Relaxed structures from a DFT study of interstitial H near the interface of nitrided SiO2 on the polar faces of 4H-SiC

They can include metastable forms and reference structures, such as a clean host or a free molecule. Learned potentials proposed many of the starting structures, and made any amorphous part.

A periodic cell (C83H4N13O62Si122, charge -1), relaxed in HSE06:
284
Lattice="11.0972 0 0 -0.4268 11.089 0 -0.4669 -0.38 26.8402" pbc="T T T"
C 7.996 0.712 0.57
C 2.04 2.071 0.735
C 3.293 7.294 0.691
C 0.208 7.947 0.679
C 10.139 2.947 0.828
C 6.34 6.523 0.756
C 1.222 5.065 0.891
N 8.379 8.793 0.913
N 5.412 9.574 0.896
N 10.551 10.977 0.926
N 5.014 1.386 0.957
N 7.103 3.616 1.003
N 4.202 4.292 1.002
N 9.252 5.827 1.033
N 2.457 10.258 0.968
Si 9.738 1.142 1.337
Si 5.03 7.859 1.3
Si 1.997 8.554 1.34
Si 10.052 9.292 1.315
Si 7.11 10.016 1.282
Si 1.585 0.334 1.383
Si 6.689 1.911 1.381
Si 3.767 2.598 1.393
Si 2.953 5.524 1.449
Si 8.05 7.081 1.421
Si 4.146 10.767 1.391
Si 0.774 3.34 1.454
Si 8.783 4.142 1.462
Si 5.849 4.786 1.461
Si -0.156 6.255 1.483
C 9.69 1.143 3.237
C 4.998 7.779 3.214
C 1.997 8.503 3.239
C 10.132 9.245 3.227
C 7.136 10.038 3.206
C 1.584 0.389 3.27
C 6.717 1.866 3.268
C 3.718 2.601 3.284
C 0.753 3.342 3.318
C 8.838 4.095 3.325
C 5.862 4.838 3.325
C 2.888 5.572 3.315
C -0.115 6.295 3.334
C 7.983 7.063 3.295
C 4.148 10.743 3.272
Si 6.283 0.15 3.899
Si 3.292 0.879 3.914
Si 0.306 1.614 3.91
Si 8.414 2.361 3.916
Si 5.431 3.099 3.923
Si 2.459 3.838 3.938
Si 10.554 4.569 3.947
Si 7.564 5.335 3.946
Si 4.587 6.071 3.928
Si 1.595 6.794 3.926
Si 9.696 7.544 3.924
Si 6.704 8.305 3.876
Si 3.715 9.014 3.878
Si 0.729 9.748 3.889
Si 8.845 10.496 3.866
C 6.283 0.15 5.793
C 3.294 0.884 5.802
C 0.304 1.619 5.798
C 8.417 2.361 5.805
C 5.432 3.103 5.809
C 2.449 3.843 5.819
C 10.555 4.577 5.824
C 7.565 5.33 5.824
C 4.582 6.07 5.813
C 1.592 6.799 5.812
C 9.697 7.543 5.808
C 6.702 8.29 5.778
C 3.717 9.014 5.779
C 0.734 9.75 5.784
C 8.843 10.493 5.769
Si 1.587 0.386 6.419
Si 9.696 1.125 6.42
Si 6.709 1.872 6.434
Si 3.726 2.609 6.436
Si 0.74 3.344 6.438
Si 8.843 4.09 6.435
Si 5.857 4.832 6.44
Si 2.874 5.57 6.441
Si -0.118 6.309 6.436
Si 7.986 7.058 6.432
Si 5.001 7.794 6.425
Si 2.014 8.524 6.427
Si 10.124 9.268 6.42
Si 7.135 10.008 6.414
Si 4.148 10.741 6.421
C 1.589 0.389 8.298
C 9.695 1.126 8.3
C 6.707 1.88 8.318
C 3.725 2.614 8.313
C 0.738 3.345 8.317
C 8.842 4.095 8.308
C 5.856 4.831 8.322
C 2.872 5.567 8.319
C -0.12 6.31 8.314
C 7.988 7.055 8.318
C 4.999 7.789 8.306
C 2.012 8.526 8.312
C 10.124 9.271 8.303
C 7.132 10.006 8.299
C 4.149 10.745 8.31
Si -0.112 -0.096 8.943
Si 7.983 0.641 8.937
Si 2.025 2.106 8.943
Si 10.115 2.857 8.928
Si 8.418 8.784 8.942
Si 5.424 9.508 8.945
Si 2.439 10.251 8.945
Si 4.996 1.387 8.956
Si 7.144 3.608 8.96
Si 4.151 4.336 8.963
Si 1.161 5.08 8.95
Si 9.274 5.816 8.954
Si 6.277 6.559 8.951
Si 3.293 7.293 8.952
Si 0.3 8.035 8.951
C -0.108 -0.09 10.832
C 7.973 0.644 10.815
C 4.988 1.399 10.847
C 2.029 2.097 10.821
C 10.111 2.854 10.796
C 1.159 5.074 10.832
C 9.278 5.818 10.845
C 6.278 6.56 10.837
C 3.286 7.287 10.837
C 0.29 8.036 10.839
C 8.417 8.794 10.826
C 5.414 9.499 10.836
C 2.439 10.247 10.83
C 7.159 3.619 10.852
C 4.158 4.341 10.853
Si 9.688 1.135 11.427
Si 6.704 1.895 11.45
Si 0.731 3.322 11.389
Si 7.993 7.064 11.44
Si 7.117 10.01 11.447
Si 1.602 0.382 11.496
Si 3.699 2.636 11.511
Si 8.884 4.095 11.502
Si 5.87 4.838 11.486
Si 2.865 5.56 11.48
Si -0.116 6.307 11.499
Si 4.986 7.767 11.489
Si 1.999 8.52 11.456
Si 10.123 9.289 11.473
Si 4.145 10.751 11.45
C 0.72 3.272 13.195
C 9.672 1.132 13.284
C 6.698 1.913 13.312
C 7.998 7.077 13.291
C 1.994 8.523 13.311
C 7.094 10.014 13.324
C 4.142 10.754 13.325
C 1.612 0.365 13.425
C 3.678 2.671 13.425
C 8.93 4.102 13.439
C 5.9 4.85 13.385
C 2.858 5.557 13.351
C -0.106 6.327 13.397
C 4.971 7.746 13.404
C 10.11 9.322 13.372
Si 6.256 0.184 13.928
Si 0.284 1.606 13.913
Si 8.425 2.378 13.937
Si 7.638 5.364 13.942
Si 3.69 9.024 13.905
Si 8.78 10.534 13.937
Si 3.323 0.917 13.99
Si 5.428 3.148 14.002
Si 4.549 5.987 14.041
Si 1.622 6.797 14.017
Si 9.68 7.599 13.953
Si 6.696 8.278 13.96
Si 2.245 3.911 14.055
Si -0.327 4.548 14.056
Si 0.731 9.72 14.053
H 0.224 1.612 15.392
H 6.705 8.29 15.438
O 3.496 9.036 15.515
O 3.622 0.978 15.613
O 8.403 2.176 15.569
C 0.983 4.356 15.57
O 7.787 5.556 15.553
O 8.529 10.725 15.567
N 6.29 0.418 15.668
O 4.533 5.649 15.672
N 1.758 6.862 15.728
N 9.48 7.782 15.651
N 5.386 3.1 15.76
N 0.751 9.418 15.786
H 0.705 3.405 16.034
Si 7.913 0.742 16.177
Si 5.043 1.461 16.274
Si 2.163 8.439 16.254
Si 8.883 6.371 16.447
Si 4.987 4.486 16.732
O 10.129 5.404 16.733
Si -0.505 8.611 16.688
Si 0.706 5.845 16.853
O 0.191 7.422 17.518
O 6.069 5.175 17.73
O 8.073 6.916 17.717
O 7.893 0.826 17.758
O 3.903 3.893 17.83
O 2.689 8.467 17.765
O 4.872 1.482 17.887
O 9.958 9.491 17.894
O 1.155 5.456 18.481
Si 6.803 6.369 18.526
Si 3.944 2.538 18.723
O 5.818 7.629 18.769
O 0.166 0.625 18.887
O 2.457 1.935 18.906
Si 7.6 0.279 19.236
Si 10.007 10.352 19.236
Si 2.412 8.821 19.289
O 5.938 10.314 19.291
O 1.949 10.372 19.319
Si 1.65 0.709 19.538
O 8.499 10.597 19.683
Si 0.668 6.271 19.818
Si 5.428 8.836 19.767
O 7.426 5.795 19.896
O 1.368 7.761 19.927
O 10.125 6.126 20.006
O 3.844 8.802 20.044
O 7.46 1.607 20.142
O 4.556 2.695 20.208
O -0.411 9.793 20.638
Si 8.805 5.462 20.672
O 8.899 3.831 20.788
O 1.424 0.854 21.153
O 6.142 8.503 21.17
Si 7.91 2.653 21.296
O 1.161 5.669 21.294
Si 5.109 2.549 21.71
O 6.523 3.329 21.814
Si 0.208 10.695 21.849
O 5.442 1.026 22.178
O 8.586 6.044 22.168
O 7.653 10.405 22.166
O 8.624 1.838 22.509
Si 6.638 9.206 22.51
O 10.544 0.108 22.804
O 4.006 3.07 22.751
O 1.26 9.941 22.825
Si 1.292 5.775 22.89
Si 8.979 0.342 23.014
O 1.861 4.367 23.429
Si 7.763 6.557 23.436
O 2.333 6.904 23.415
O 7.393 8.113 23.375
O 5.409 9.819 23.357
Si 5.312 0.23 23.579
O 6.416 5.685 23.671
O -0.068 6.09 23.716
O 3.756 0.184 23.925
Si 3.184 3.664 23.992
Si 2.043 10.352 24.182
O 8.615 0.027 24.58
O 4.575 7.304 24.648
O 4.196 4.681 24.741
O 6.146 0.91 24.813
Si 5.297 5.86 24.811
O 8.667 6.5 24.757
Si 2.977 7.495 24.765
O 2.536 9.023 24.932
O 2.625 2.571 25.052
Si 10.157 6.042 25.073
O 1.537 0.142 25.159
O -0.049 2.155 25.241
O 8.288 2.379 25.38
Si 7.611 0.884 25.533
O 10.014 4.473 25.493
Si 1.438 1.667 25.695
Si 9.751 2.919 25.851
O 2.558 6.695 26.128
O -0.296 7.142 26.124
O 6.091 5.878 26.214
H 0.796 4.688 26.643

A periodic cell (C83H4N13O62Si122, net moment 1 μB), relaxed in HSE06:
284
Lattice="11.0972 0 0 -0.4268 11.089 0 -0.4669 -0.38 26.8402" pbc="T T T"
C 7.991 0.7 0.561
C 2.032 2.062 0.732
C 3.287 7.292 0.708
C 0.204 7.944 0.697
C 10.131 2.939 0.821
C 6.337 6.517 0.767
C 1.214 5.059 0.887
N 8.374 8.786 0.913
N 5.405 9.567 0.894
N 10.545 10.97 0.922
N 5.007 1.378 0.95
N 7.096 3.609 0.996
N 4.194 4.285 0.999
N 9.247 5.824 1.033
N 2.45 10.249 0.966
Si 9.731 1.134 1.33
Si 5.026 7.854 1.306
Si 10.046 9.287 1.318
Si 7.104 10.007 1.277
Si 1.578 0.325 1.38
Si 6.683 1.903 1.371
Si 3.761 2.589 1.387
Si 0.766 3.332 1.446
Si 2.945 5.517 1.446
Si 8.046 7.076 1.425
Si 1.991 8.55 1.351
Si 4.139 10.759 1.387
Si 8.776 4.136 1.455
Si 5.842 4.778 1.459
Si -0.162 6.249 1.488
C 9.684 1.135 3.231
C 4.992 7.773 3.216
C 1.99 8.498 3.245
C 10.125 9.239 3.228
C 7.129 10.03 3.201
C 1.577 0.381 3.268
C 6.71 1.857 3.26
C 3.711 2.592 3.279
C 0.746 3.334 3.312
C 8.831 4.088 3.319
C 5.855 4.829 3.322
C 2.881 5.565 3.312
C -0.121 6.288 3.336
C 7.977 7.057 3.297
C 4.14 10.734 3.269
Si 6.276 0.14 3.891
Si 3.285 0.871 3.908
Si 0.299 1.606 3.902
Si 8.407 2.353 3.904
Si 5.424 3.089 3.914
Si 2.452 3.83 3.93
Si 10.547 4.561 3.939
Si 7.556 5.328 3.938
Si 4.58 6.064 3.92
Si 1.589 6.787 3.923
Si 9.689 7.538 3.92
Si 6.697 8.299 3.873
Si 3.708 9.006 3.876
Si 0.722 9.741 3.889
Si 8.837 10.489 3.86
C 6.274 0.137 5.787
C 3.288 0.874 5.8
C 0.299 1.609 5.793
C 8.41 2.351 5.794
C 5.427 3.092 5.802
C 2.444 3.835 5.812
C 10.548 4.569 5.816
C 7.556 5.324 5.815
C 4.574 6.064 5.804
C 1.586 6.792 5.809
C 9.688 7.538 5.804
C 6.692 8.284 5.778
C 3.709 9.004 5.778
C 0.727 9.741 5.785
C 8.835 10.484 5.764
Si 1.581 0.376 6.413
Si 9.688 1.114 6.405
Si 6.704 1.857 6.418
Si 3.721 2.599 6.427
Si 0.734 3.336 6.423
Si 8.833 4.082 6.417
Si 5.846 4.825 6.424
Si 2.87 5.563 6.427
Si -0.127 6.303 6.42
Si 7.975 7.052 6.42
Si 4.991 7.785 6.421
Si 2.008 8.514 6.425
Si 10.115 9.262 6.413
Si 7.127 10.001 6.41
Si 4.14 10.728 6.414
C 1.584 0.375 8.297
C 9.69 1.113 8.286
C 6.703 1.859 8.303
C 3.721 2.602 8.309
C 0.732 3.34 8.304
C 8.826 4.087 8.29
C 5.839 4.824 8.306
C 2.868 5.561 8.307
C -0.131 6.309 8.298
C 7.975 7.05 8.307
C 4.987 7.778 8.311
C 2.008 8.513 8.317
C 10.116 9.267 8.301
C 7.126 9.999 8.302
C 4.14 10.725 8.307
Si -0.119 -0.101 8.938
Si 7.988 0.633 8.937
Si 4.995 1.363 8.934
Si 2.017 2.094 8.924
Si 10.102 2.844 8.892
Si 7.118 3.592 8.921
Si 1.157 5.085 8.917
Si 9.261 5.812 8.923
Si 6.267 6.547 8.938
Si 0.292 8.033 8.937
Si 8.411 8.776 8.933
Si 5.42 9.494 8.942
Si 2.432 10.236 8.95
Si 4.138 4.329 8.952
Si 3.283 7.276 8.96
C -0.109 -0.09 10.837
C 7.996 0.64 10.835
C 4.993 1.357 10.821
C 2.017 2.092 10.805
C 10.092 2.85 10.752
C 7.111 3.595 10.799
C 1.152 5.099 10.792
C 9.258 5.815 10.812
C 6.268 6.544 10.831
C 0.28 8.041 10.829
C 8.413 8.786 10.824
C 5.419 9.479 10.839
C 4.137 4.327 10.856
C 3.274 7.26 10.869
C 2.432 10.226 10.852
Si 0.708 3.355 11.297
Si 6.698 1.874 11.428
Si 8.826 4.077 11.392
Si -0.134 6.314 11.45
Si 7.98 7.057 11.422
Si 7.122 10.003 11.448
Si 4.147 10.718 11.449
Si 1.596 0.381 11.497
Si 9.72 1.151 11.454
Si 3.713 2.593 11.454
Si 5.853 4.823 11.467
Si 2.838 5.529 11.514
Si 4.983 7.748 11.489
Si 1.984 8.494 11.475
Si 10.116 9.29 11.463
C 0.685 3.375 13.081
C 6.696 1.884 13.297
C 3.721 2.582 13.336
C 8.809 4.073 13.266
C 7.983 7.074 13.286
C 7.118 10.013 13.332
C 4.158 10.691 13.334
C 1.624 0.377 13.443
C 9.756 1.18 13.36
C 5.88 4.834 13.382
C -0.155 6.34 13.356
C 4.967 7.715 13.408
C 1.969 8.466 13.358
C 10.108 9.332 13.373
C 2.817 5.47 13.465
Si 10.537 4.555 13.789
Si 6.269 0.161 13.933
Si 8.417 2.374 13.907
Si 7.624 5.35 13.896
Si 9.659 7.615 13.93
Si 3.684 8.97 13.916
Si 8.807 10.567 13.941
Si 3.364 0.859 13.975
Si 0.433 1.766 13.968
Si 5.431 3.121 13.973
Si 2.286 3.658 13.967
Si 6.692 8.273 13.96
Si 0.725 9.726 14.046
Si 4.542 5.96 14.06
Si 1.547 6.718 14.07
C 1.341 2.707 15.43
H 6.712 8.268 15.44
O 8.402 2.216 15.548
O 7.973 5.443 15.502
O 3.481 8.921 15.537
O 3.689 0.921 15.596
O 8.563 10.751 15.575
N 6.328 0.42 15.674
N 5.37 3.102 15.736
O 4.563 5.678 15.701
N 9.525 7.757 15.651
N 0.738 9.421 15.795
H 0.619 3.396 15.879
N 1.608 6.783 15.85
Si 7.942 0.777 16.177
H 1.851 2.174 16.224
Si 5.077 1.459 16.274
Si 2.124 8.424 16.271
Si 9.005 6.298 16.409
Si 5.024 4.49 16.729
O 10.364 5.426 16.745
Si -0.614 8.769 16.682
Si 0.609 6.257 17.189
O 6.14 5.164 17.704
O 8.226 6.765 17.717
O 0.032 7.688 17.718
O 7.929 0.895 17.756
O 3.941 3.926 17.838
O 2.581 8.413 17.799
O 9.791 9.698 17.81
O 4.913 1.513 17.888
Si 6.892 6.346 18.506
O 1.172 5.667 18.614
Si 4.009 2.576 18.744
O 5.973 7.669 18.68
O 0.281 0.662 18.823
O 2.525 1.975 18.935
Si 7.629 0.381 19.247
Si 10.02 10.474 19.204
Si 2.47 8.851 19.333
O 6.036 10.338 19.278
O 2.067 10.415 19.348
Si 1.727 0.737 19.553
Si 5.543 8.842 19.712
O 9.001 -0.263 19.756
O 7.46 5.819 19.917
Si 0.692 6.382 20.029
O 3.953 8.781 19.953
O 7.416 1.714 20.129
O 10.154 6.209 20.125
O 1.438 7.842 20.083
O 4.615 2.768 20.219
O -0.374 9.83 20.556
Si 8.815 5.505 20.741
O 8.925 3.876 20.833
O 6.22 8.477 21.123
O 1.437 0.869 21.153
Si 7.916 2.7 21.322
O 1.197 5.674 21.401
Si 5.129 2.606 21.739
Si 0.215 10.695 21.82
O 6.545 3.382 21.872
O 5.449 1.074 22.174
O 8.573 6.088 22.219
O 7.628 10.416 22.155
O 8.635 1.839 22.493
Si 6.624 9.208 22.487
O 10.534 0.085 22.759
O 3.998 3.119 22.755
O 1.258 9.933 22.799
Si 8.976 0.338 22.997
Si 1.298 5.779 23.004
O 5.346 9.814 23.258
O 7.354 8.143 23.408
Si 5.297 0.233 23.547
O 1.845 4.366 23.528
Si 7.738 6.593 23.484
O 2.344 6.916 23.464
O 6.403 5.702 23.688
O -0.086 6.109 23.758
O 3.737 0.208 23.879
Si 3.193 3.663 24.034
Si 2.037 10.365 24.16
O 8.628 0.02 24.563
O 4.585 7.32 24.692
O 6.15 0.86 24.794
O 4.199 4.686 24.778
Si 5.294 5.867 24.839
O 8.646 6.539 24.8
Si 2.99 7.527 24.802
O 2.554 9.057 24.928
O 1.519 0.146 25.13
O 2.652 2.544 25.071
Si 10.127 6.049 25.111
O -0.043 2.174 25.234
O 8.282 2.361 25.369
Si 7.612 0.862 25.522
O 9.974 4.473 25.491
Si 1.434 1.663 25.693
Si 9.739 2.913 25.845
O 2.543 6.721 26.144
O -0.3 7.14 26.145
O 6.105 5.875 26.228
H 0.786 4.685 26.638

A periodic cell (C83H3N13O62Si122), relaxed in r2SCAN:
283
Lattice="11.0972 0 0 -0.4268 11.089 0 -0.4669 -0.38 26.8402" pbc="T T T"
C 7.992 0.716 0.557
C 2.034 2.072 0.723
C 6.344 6.524 0.747
C 3.291 7.293 0.681
C 0.212 7.955 0.674
C 10.137 2.951 0.808
N 5.011 1.39 0.935
C 1.222 5.067 0.874
N 8.379 8.797 0.892
N 5.411 9.578 0.873
N 2.456 10.263 0.95
N 10.549 10.982 0.907
N 7.101 3.619 0.983
N 4.2 4.295 0.981
N 9.254 5.832 1.012
Si 9.735 1.148 1.317
Si 5.031 7.861 1.273
Si 1.999 8.559 1.321
Si 10.052 9.298 1.294
Si 7.109 10.021 1.258
Si 1.583 0.338 1.366
Si 6.687 1.915 1.361
Si 3.763 2.601 1.37
Si 0.771 3.343 1.435
Si 8.784 4.145 1.438
Si 5.848 4.789 1.44
Si 2.951 5.526 1.43
Si 8.053 7.084 1.401
Si 4.145 10.77 1.366
Si -0.153 6.259 1.463
C 9.69 1.147 3.225
C 4.999 7.783 3.198
C 1.998 8.507 3.228
C 10.132 9.249 3.215
C 7.135 10.041 3.192
C 1.583 0.392 3.259
C 6.715 1.87 3.255
C 3.718 2.604 3.27
C 0.751 3.346 3.305
C 8.838 4.099 3.309
C 5.862 4.84 3.311
C 2.888 5.575 3.302
C -0.114 6.298 3.32
C 7.985 7.067 3.282
C 4.148 10.746 3.256
Si 6.283 0.153 3.883
Si 3.292 0.882 3.898
Si 0.305 1.618 3.895
Si 8.413 2.366 3.9
Si 5.43 3.102 3.908
Si 2.458 3.841 3.923
Si 10.553 4.574 3.931
Si 7.563 5.339 3.929
Si 4.588 6.074 3.911
Si 1.596 6.798 3.91
Si 9.697 7.548 3.908
Si 6.705 8.308 3.859
Si 3.716 9.017 3.862
Si 0.729 9.751 3.875
Si 8.844 10.5 3.851
C 6.283 0.153 5.787
C 3.295 0.888 5.796
C 0.305 1.623 5.792
C 8.417 2.366 5.798
C 5.433 3.107 5.802
C 2.45 3.847 5.812
C 10.555 4.581 5.816
C 7.565 5.335 5.815
C 4.583 6.074 5.805
C 1.593 6.803 5.805
C 9.697 7.547 5.801
C 6.703 8.294 5.771
C 3.718 9.018 5.773
C 0.734 9.754 5.778
C 8.843 10.497 5.764
Si 1.588 0.39 6.407
Si 9.695 1.129 6.408
Si 6.71 1.875 6.424
Si 3.728 2.612 6.425
Si 0.74 3.349 6.425
Si 8.842 4.095 6.424
Si 5.858 4.836 6.429
Si 2.876 5.575 6.429
Si -0.118 6.314 6.425
Si 7.986 7.062 6.422
Si 5.001 7.798 6.416
Si 2.015 8.528 6.417
Si 10.124 9.271 6.409
Si 7.135 10.011 6.405
Si 4.149 10.745 6.412
C 1.591 0.393 8.299
C 9.695 1.13 8.3
C 6.708 1.883 8.319
C 3.728 2.618 8.311
C 0.739 3.351 8.315
C 8.842 4.1 8.306
C 5.857 4.835 8.32
C 2.874 5.572 8.318
C -0.12 6.315 8.312
C 7.989 7.059 8.317
C 5 7.794 8.307
C 2.013 8.53 8.314
C 10.125 9.274 8.303
C 7.133 10.009 8.301
C 4.15 10.749 8.312
Si -0.113 -0.095 8.93
Si 7.983 0.644 8.931
Si 2.029 2.112 8.928
Si 10.113 2.864 8.916
Si 1.163 5.088 8.939
Si 9.273 5.821 8.95
Si 6.278 6.563 8.948
Si 0.301 8.039 8.948
Si 8.418 8.787 8.94
Si 5.425 9.511 8.945
Si 2.442 10.254 8.939
Si 4.999 1.39 8.953
Si 7.144 3.612 8.955
Si 4.153 4.341 8.957
Si 3.296 7.298 8.95
C -0.108 -0.087 10.838
C 7.973 0.646 10.829
C 2.032 2.105 10.822
C 10.111 2.861 10.799
C 1.161 5.087 10.833
C 6.279 6.564 10.842
C 3.287 7.292 10.845
C 0.292 8.04 10.848
C 8.419 8.797 10.834
C 5.416 9.504 10.846
C 2.445 10.248 10.845
C 4.992 1.4 10.855
C 7.159 3.621 10.857
C 4.159 4.344 10.856
C 9.278 5.822 10.85
Si 9.681 1.14 11.4
Si 0.734 3.342 11.353
Si 7.991 7.066 11.447
Si 1.609 0.384 11.455
Si 6.704 1.902 11.461
Si 3.711 2.641 11.512
Si 8.878 4.104 11.503
Si 5.87 4.843 11.49
Si 2.871 5.565 11.485
Si -0.119 6.312 11.505
Si 4.988 7.77 11.497
Si 1.999 8.518 11.469
Si 10.123 9.284 11.481
Si 7.119 10.008 11.46
Si 4.154 10.755 11.466
C 0.729 3.293 13.192
C 9.677 1.135 13.318
C 6.706 1.913 13.329
C 7.996 7.079 13.303
C 1.995 8.528 13.328
C 7.102 10.018 13.344
C 4.144 10.757 13.347
C 3.687 2.669 13.433
C 5.899 4.853 13.393
C 2.858 5.556 13.361
C -0.105 6.324 13.412
C 4.972 7.751 13.417
C 10.114 9.318 13.387
C 1.613 0.371 13.493
C 8.927 4.106 13.451
Si 0.3 1.613 13.606
Si 3.693 9.024 13.93
Si 6.264 0.184 13.954
Si 3.35 0.928 14.023
Si 8.415 2.4 13.966
Si 5.438 3.154 14.022
Si 7.628 5.37 13.957
Si 1.624 6.795 14.031
Si 9.674 7.594 13.973
Si 6.695 8.277 13.983
Si 8.787 10.511 13.967
Si 2.273 3.908 14.071
Si -0.345 4.557 14.079
Si 4.553 5.992 14.057
Si 0.724 9.697 14.092
H 6.7 8.29 15.461
O 3.496 9.024 15.54
O 3.633 0.982 15.645
O 8.43 2.174 15.592
C 0.988 4.306 15.576
O 7.767 5.554 15.57
O 8.556 10.732 15.592
N 6.306 0.418 15.693
O 4.53 5.653 15.687
N 1.754 6.837 15.742
N 9.47 7.781 15.668
N 5.399 3.104 15.778
N 0.754 9.4 15.818
H 0.697 3.331 16.009
Si 7.927 0.741 16.214
Si 5.061 1.466 16.31
Si 2.171 8.41 16.289
Si 8.872 6.364 16.465
O 10.126 5.382 16.697
Si -0.516 8.599 16.721
Si 4.986 4.491 16.755
Si 0.702 5.818 16.879
O 0.174 7.398 17.535
O 8.084 6.902 17.747
O 7.908 0.828 17.79
O 3.885 3.889 17.828
O 6.066 5.177 17.751
O 2.703 8.407 17.793
O 4.891 1.491 17.918
O 9.94 9.485 17.912
O 1.146 5.43 18.492
Si 6.796 6.375 18.555
Si 3.94 2.543 18.744
O 5.811 7.642 18.766
O 0.157 0.616 18.905
O 2.458 1.921 18.909
Si 7.593 0.281 19.274
Si 2.411 8.802 19.313
O 5.922 10.325 19.308
Si 9.997 10.342 19.264
O 1.94 10.353 19.284
Si 1.652 0.692 19.545
O 8.488 10.583 19.712
Si 0.661 6.253 19.837
Si 5.425 8.839 19.786
O 7.409 5.803 19.929
O 1.361 7.745 19.944
O 10.114 6.126 20.001
O 3.84 8.801 20.075
O 7.456 1.618 20.164
O 4.556 2.725 20.219
O -0.409 9.767 20.649
Si 8.799 5.471 20.693
O 8.897 3.839 20.805
O 1.445 0.819 21.163
O 6.16 8.49 21.174
Si 7.911 2.661 21.323
O 1.157 5.637 21.298
Si 5.106 2.556 21.725
O 6.523 3.335 21.844
Si 0.214 10.667 21.864
O 5.434 1.021 22.162
O 8.598 6.068 22.182
O 7.634 10.417 22.174
O 8.638 1.842 22.525
Si 6.63 9.207 22.522
O 10.547 0.093 22.809
O 3.992 3.067 22.759
O 1.261 9.9 22.835
Si 1.29 5.773 22.896
Si 8.982 0.338 23.023
O 5.381 9.81 23.349
Si 7.758 6.566 23.448
O 2.344 6.905 23.398
O 7.387 8.125 23.403
O 1.845 4.367 23.462
Si 5.296 0.229 23.568
O 6.411 5.684 23.651
O -0.077 6.112 23.698
O 3.738 0.194 23.914
Si 3.177 3.66 24.007
Si 2.043 10.338 24.188
O 8.619 0.021 24.589
O 4.584 7.301 24.66
O 6.138 0.912 24.798
O 4.198 4.675 24.751
Si 5.302 5.852 24.805
O 8.655 6.496 24.774
Si 2.982 7.489 24.757
O 2.555 9.02 24.946
O 2.627 2.555 25.059
Si 10.155 6.046 25.061
O 1.524 0.125 25.158
O -0.059 2.139 25.218
O 8.275 2.388 25.362
Si 7.602 0.888 25.522
O 10.024 4.47 25.468
Si 1.427 1.655 25.683
Si 9.746 2.919 25.826
O 2.539 6.671 26.107
O -0.285 7.15 26.102
O 6.123 5.862 26.197
H 0.802 4.691 26.624
